Relaxed structures: Fm-3m Ag(100) on P21/c LaVO4(011)

8 cells of Ag(100) on 1 of LaVO4(011), with [01-3] along [100]; the film is strained by +4.5% and −4.4% in the plane and +0.0% along its normal. The learned potential PET-MAD placed the film on the substrate, for up to three pairs of terminations. DFT then relaxed up to 6 Å on each side of the interface, with the rest of the substrate held and the rest of the film rigid, and the same atoms of each slab alone.

The interface (Ag48La16O64V16), relaxed in r2SCAN+rVV10:
144
Lattice="6.707 0 0 -1.8126 9.9311 0 0 0 46.08" pbc="T T F"
O 0.639 1.717 6.834
O 2.991 0.126 7.577
V 1.866 1.356 7.947
La 5.262 1.487 8.059
O 2.964 2.649 8.383
O -1.017 7.632 8.432
O 5.479 3.839 8.725
O 3.334 9.188 8.863
O 1.023 5.603 9.234
O 0.902 0.809 9.25
La 1.105 8.12 9.428
V 4.45 8.037 9.483
O 3.334 6.784 9.835
V -0.137 4.514 9.859
La 3.185 4.385 10.092
O 5.245 1.676 10.425
O 0.915 3.37 10.568
O -1.466 8.53 10.931
O 5.472 5.191 10.997
O 3.047 0.025 11.107
La 0.786 1.089 11.639
V 4.162 1.207 11.633
O 0.901 7.202 11.713
O 3.199 2.58 12.005
O 2.92 5.327 12.436
O 5.284 0.715 12.81
La 5.337 6.804 12.846
V 1.948 6.649 12.922
O 0.661 2.806 13.448
O 3.108 7.798 13.473
O -0.995 9.214 13.583
O 5.112 4.581 13.927
O 0.87 6.113 14.12
O 2.847 0.997 14.281
La 2.89 3.499 14.398
V -0.5 3.435 14.557
V -0.044 9.769 14.898
La 3.274 9.704 15.057
O 5.13 2.275 15.174
O 5.294 7.091 15.335
O 1.052 8.622 15.528
O 0.452 3.989 15.872
O 0.608 0.466 16.007
O 3.056 5.405 15.982
V 4.216 6.554 16.533
La 0.826 6.4 16.609
O 2.665 2.573 16.689
O 3.264 7.904 16.997
O 4.712 0.673 17.412
O 5.312 6.004 17.72
La 0.443 2.177 17.8
V 3.76 2.022 17.876
O 4.921 3.171 18.427
O 0.661 8.11 18.402
O 0.817 4.587 18.537
O -1.595 9.885 18.881
O 2.682 1.486 19.074
O 2.847 6.301 19.235
La 2.89 8.804 19.352
V -0.5 8.739 19.511
V 1.769 5.142 19.852
La 5.086 5.077 20.011
O 5.13 7.579 20.128
O 0.4 2.464 20.289
O 2.865 3.995 20.482
O 0.452 9.293 20.826
O 4.868 0.778 20.936
O 0.608 5.77 20.961
V 6.021 1.922 21.476
La 2.625 1.772 21.584
O 2.702 7.88 21.598
O 5.048 3.241 21.974
O 4.781 5.989 22.373
O 0.351 1.371 22.7
La 0.498 7.494 22.742
V 3.821 7.358 22.772
O 2.484 3.393 23.411
O 4.936 8.521 23.358
O 2.736 0.073 23.507
O 0.348 5.228 23.874
O 2.73 6.849 23.953
La 4.769 4.173 24.274
O 4.609 1.793 24.632
V 1.396 4.068 24.566
La 0.15 0.495 25.015
V 3.518 0.514 24.974
O 0.453 7.831 25.133
O 0.246 2.967 25.187
O 2.864 9.303 25.554
O 2.488 4.709 25.716
O 4.964 6.034 25.79
O 2.284 0.898 26.054
V -0.588 7.21 26.317
La 2.753 7.057 26.354
O 5.106 8.491 26.822
O 0.575 6.609 27.429
Ag 1.708 1.459 29.019
Ag 4.388 0.228 29.117
Ag 5.691 2.645 29.079
Ag 3.009 3.913 29.09
Ag 0.217 5.095 29.191
Ag -1.452 8.957 29.158
Ag 4.148 6.392 29.296
Ag 1.463 7.684 29.354
Ag 6.408 0.85 31.141
Ag 3.683 2.065 31.124
Ag 1 3.263 31.11
Ag 0.558 9.57 31.139
Ag 4.983 4.497 31.158
Ag 2.189 5.739 31.207
Ag -0.573 7.038 31.196
Ag 3.389 8.296 31.213
Ag 4.416 0.221 33.183
Ag 1.701 1.452 33.196
Ag 5.688 2.669 33.19
Ag 2.966 3.901 33.19
Ag 0.213 5.145 33.184
Ag 4.168 6.391 33.196
Ag 1.403 7.663 33.181
Ag -1.351 8.906 33.2
Ag 6.434 0.819 35.224
Ag 3.692 2.061 35.224
Ag 0.951 3.302 35.224
Ag 4.916 4.543 35.224
Ag 2.174 5.785 35.224
Ag -0.568 7.026 35.224
Ag 3.398 8.268 35.224
Ag 0.656 9.509 35.224
Ag 4.446 0.195 37.271
Ag 1.705 1.436 37.271
Ag 5.67 2.677 37.271
Ag 2.928 3.919 37.271
Ag 0.186 5.16 37.271
Ag 4.152 6.401 37.271
Ag 1.41 7.643 37.271
Ag -1.332 8.884 37.271
Ag 6.428 0.818 39.276
Ag 3.686 2.059 39.276
Ag 0.945 3.3 39.276
Ag 4.91 4.542 39.276
Ag 2.168 5.783 39.276
Ag -0.574 7.024 39.276
Ag 3.392 8.266 39.276
Ag 0.65 9.507 39.276

The strained slab of Fm-3m Ag(100) alone (Ag48), relaxed in r2SCAN+rVV10:
48
Lattice="6.707 0 0 -1.8126 9.9311 0 0 0 24" pbc="T T F"
Ag 4.459 0.197 6.928
Ag 1.718 1.439 6.928
Ag 5.683 2.68 6.928
Ag 2.941 3.921 6.928
Ag 0.199 5.163 6.928
Ag 4.165 6.404 6.928
Ag 1.423 7.646 6.928
Ag -1.319 8.887 6.928
Ag 6.443 0.816 8.934
Ag 3.701 2.057 8.934
Ag 0.96 3.299 8.934
Ag 4.925 4.54 8.934
Ag 2.183 5.782 8.934
Ag -0.558 7.023 8.934
Ag 3.407 8.264 8.934
Ag 0.665 9.506 8.934
Ag 4.462 0.195 10.979
Ag 1.72 1.437 10.979
Ag 5.686 2.678 10.979
Ag 2.944 3.919 10.979
Ag 0.202 5.161 10.979
Ag 4.167 6.402 10.979
Ag 1.426 7.643 10.979
Ag -1.316 8.885 10.979
Ag 6.446 0.817 13.021
Ag 3.704 2.058 13.021
Ag 0.963 3.299 13.021
Ag 4.928 4.541 13.021
Ag 2.186 5.782 13.021
Ag -0.555 7.024 13.021
Ag 3.41 8.265 13.021
Ag 0.668 9.506 13.021
Ag 4.458 0.192 15.067
Ag 1.717 1.433 15.067
Ag 5.682 2.674 15.067
Ag 2.94 3.916 15.067
Ag 0.199 5.157 15.067
Ag 4.164 6.399 15.067
Ag 1.422 7.64 15.067
Ag -1.319 8.881 15.067
Ag 6.44 0.815 17.072
Ag 3.698 2.056 17.072
Ag 0.957 3.297 17.072
Ag 4.922 4.539 17.072
Ag 2.18 5.78 17.072
Ag -0.561 7.022 17.072
Ag 3.404 8.263 17.072
Ag 0.662 9.504 17.072
